Relaxed crystal structures

LiSr2ScB4O10 (P21/c), relaxed in r2SCAN:
{"group": "P2_1/c", "cell": {"a": 12.53, "b": 5.228, "c": 13.814, "beta": 117.75}, "sites": [["Li", "4e", 0.0218, 0.1008, 0.401], ["Sr", "4e", 0.168, 0.6173, 0.3503], ["Sr", "4e", 0.4701, 0.5615, 0.6229], ["Sc", "4e", 0.2527, 0.0692, 0.618], ["B", "4e", 0.1048, 0.1395, 0.2069], ["B", "4e", 0.128, 0.5813, 0.5516], ["B", "4e", 0.3579, 0.1105, 0.4499], ["B", "4e", 0.3572, 0.5588, 0.7732], ["O", "4e", 0.0747, 0.0936, 0.2868], ["O", "4e", 0.1021, 0.5743, 0.6409], ["O", "4e", 0.1218, 0.684, 0.0059], ["O", "4e", 0.1354, 0.1259, 0.6846], ["O", "4e", 0.16, 0.1292, 0.0134], ["O", "4e", 0.3445, 0.5728, 0.8684], ["O", "4e", 0.3607, 0.4964, 0.0413], ["O", "4e", 0.3595, 0.7137, 0.2263], ["O", "4e", 0.3699, 0.1383, 0.9369], ["O", "4e", 0.3738, 0.1637, 0.2311]]}

Li2Sr8O(O2)8 (I4/mmm), relaxed in r2SCAN:
{"group": "I4/mmm", "cell": {"a": 10.479, "c": 6.601}, "sites": [["Li", "4e", 0, 0, 0.2953], ["Sr", "8h", 0.1717, 0.1717, 0], ["Sr", "8j", 0.1726, 0.5, 0], ["O", "2a", 0, 0, 0], ["O", "16n", 0, 0.3326, 0.1123], ["O", "16m", 0.3456, 0.3456, 0.1131]]}

SrHgB2O5 (P-1), relaxed in r2SCAN:
{"group": "P-1", "cell": {"a": 3.842, "b": 6.54, "c": 10.253, "alpha": 106.02, "beta": 93.78, "gamma": 93.67}, "sites": [["Sr", "2i", 0.716, 0.2339, 0.3882], ["Hg", "2i", 0.2028, 0.3263, 0.0734], ["B", "2i", 0.6113, 0.6464, 0.3221], ["B", "2i", 0.2573, 0.8779, 0.1954], ["O", "2i", 0.2133, 0.7279, 0.0715], ["O", "2i", 0.1479, 0.0744, 0.2285], ["O", "2i", 0.6082, 0.4544, 0.2236], ["O", "2i", 0.4636, 0.8275, 0.3017], ["O", "2i", 0.7558, 0.6612, 0.4485]]}

Sr2CaHgB4O10 (P-1), relaxed in r2SCAN:
{"group": "P-1", "cell": {"a": 7.419, "b": 7.29, "c": 10.325, "alpha": 104.29, "beta": 91.04, "gamma": 61.66}, "sites": [["Sr", "2i", 0.5039, 0.7377, 0.3834], ["Sr", "2i", 1.0027, 0.7355, 0.382], ["Hg", "2i", 0.1961, 0.8246, 0.0759], ["Ca", "2i", 0.6875, 0.8447, 0.0839], ["B", "2i", 0.2464, 0.1554, 0.3184], ["B", "2i", 0.7508, 0.1604, 0.3286], ["B", "2i", 0.962, 0.3788, 0.1808], ["B", "2i", 0.4705, 0.3762, 0.1888], ["O", "2i", 1.0242, 0.2214, 0.0611], ["O", "2i", 0.5198, 0.2139, 0.0752], ["O", "2i", 0.3134, 0.5837, 0.212], ["O", "2i", 0.8065, 0.5837, 0.2031], ["O", "2i", 0.3649, 0.9707, 0.2186], ["O", "2i", 0.8591, 0.9754, 0.23], ["O", "2i", 0.0732, 0.3357, 0.2933], ["O", "2i", 0.582, 0.3445, 0.3026], ["O", "2i", 0.2887, 0.1714, 0.4478], ["O", "2i", 0.7886, 0.1758, 0.4589]]}

K3SrScTi3O10 (Pm), relaxed in r2SCAN:
{"group": "Pm", "cell": {"a": 11.399, "b": 3.833, "c": 6.462, "beta": 99.87}, "sites": [["K", "1a", 0.41, 0, 0.13], ["K", "1a", 0.5966, 0, 0.8283], ["K", "1b", 0.8849, 0.5, 0.1266], ["Sr", "1b", 0.1062, 0.5, 0.8208], ["Sc", "1a", 0.1429, 0, 0.3661], ["Ti", "1a", 0.8455, 0, 0.5869], ["Ti", "1b", 0.6415, 0.5, 0.3933], ["Ti", "1b", 0.3455, 0.5, 0.5757], ["O", "1a", 0.1129, 0, 0.0646], ["O", "1a", 0.8449, 0, 0.8522], ["O", "1b", 0.6056, 0.5, 0.1239], ["O", "1b", 0.3388, 0.5, 0.8413], ["O", "1a", 1.0029, 0, 0.5411], ["O", "1b", 0.5053, 0.5, 0.5184], ["O", "1a", 0.3269, 0, 0.4913], ["O", "1a", 0.6743, 0, 0.4513], ["O", "1b", 0.8178, 0.5, 0.5041], ["O", "1b", 0.1756, 0.5, 0.4639]]}

SrHg3B4O10 (P1), relaxed in r2SCAN:
{"group": "P1", "cell": {"a": 3.761, "b": 6.786, "c": 10.347, "alpha": 108.27, "beta": 97.32, "gamma": 91.26}, "sites": [["Sr", "1a", 0.2452, 0.756, 0.6119], ["Hg", "1a", 0.7359, 0.23, 0.3931], ["Hg", "1a", 0.2401, 0.3352, 0.0702], ["Hg", "1a", 0.7972, 0.6708, 0.9237], ["B", "1a", 0.6109, 0.6273, 0.3246], ["B", "1a", 0.3399, 0.3416, 0.6738], ["B", "1a", 0.3327, 0.8779, 0.2002], ["B", "1a", 0.7164, 0.1216, 0.8015], ["O", "1a", 0.2364, 0.7405, 0.0715], ["O", "1a", 0.8079, 0.2839, 0.9201], ["O", "1a", 0.3271, 0.0889, 0.2313], ["O", "1a", 0.8153, 0.9265, 0.7734], ["O", "1a", 0.6768, 0.4603, 0.2158], ["O", "1a", 0.3793, 0.5379, 0.7685], ["O", "1a", 0.4625, 0.8069, 0.3084], ["O", "1a", 0.4701, 0.1631, 0.6963], ["O", "1a", 0.6941, 0.6266, 0.4546], ["O", "1a", 0.173, 0.3337, 0.5468]]}
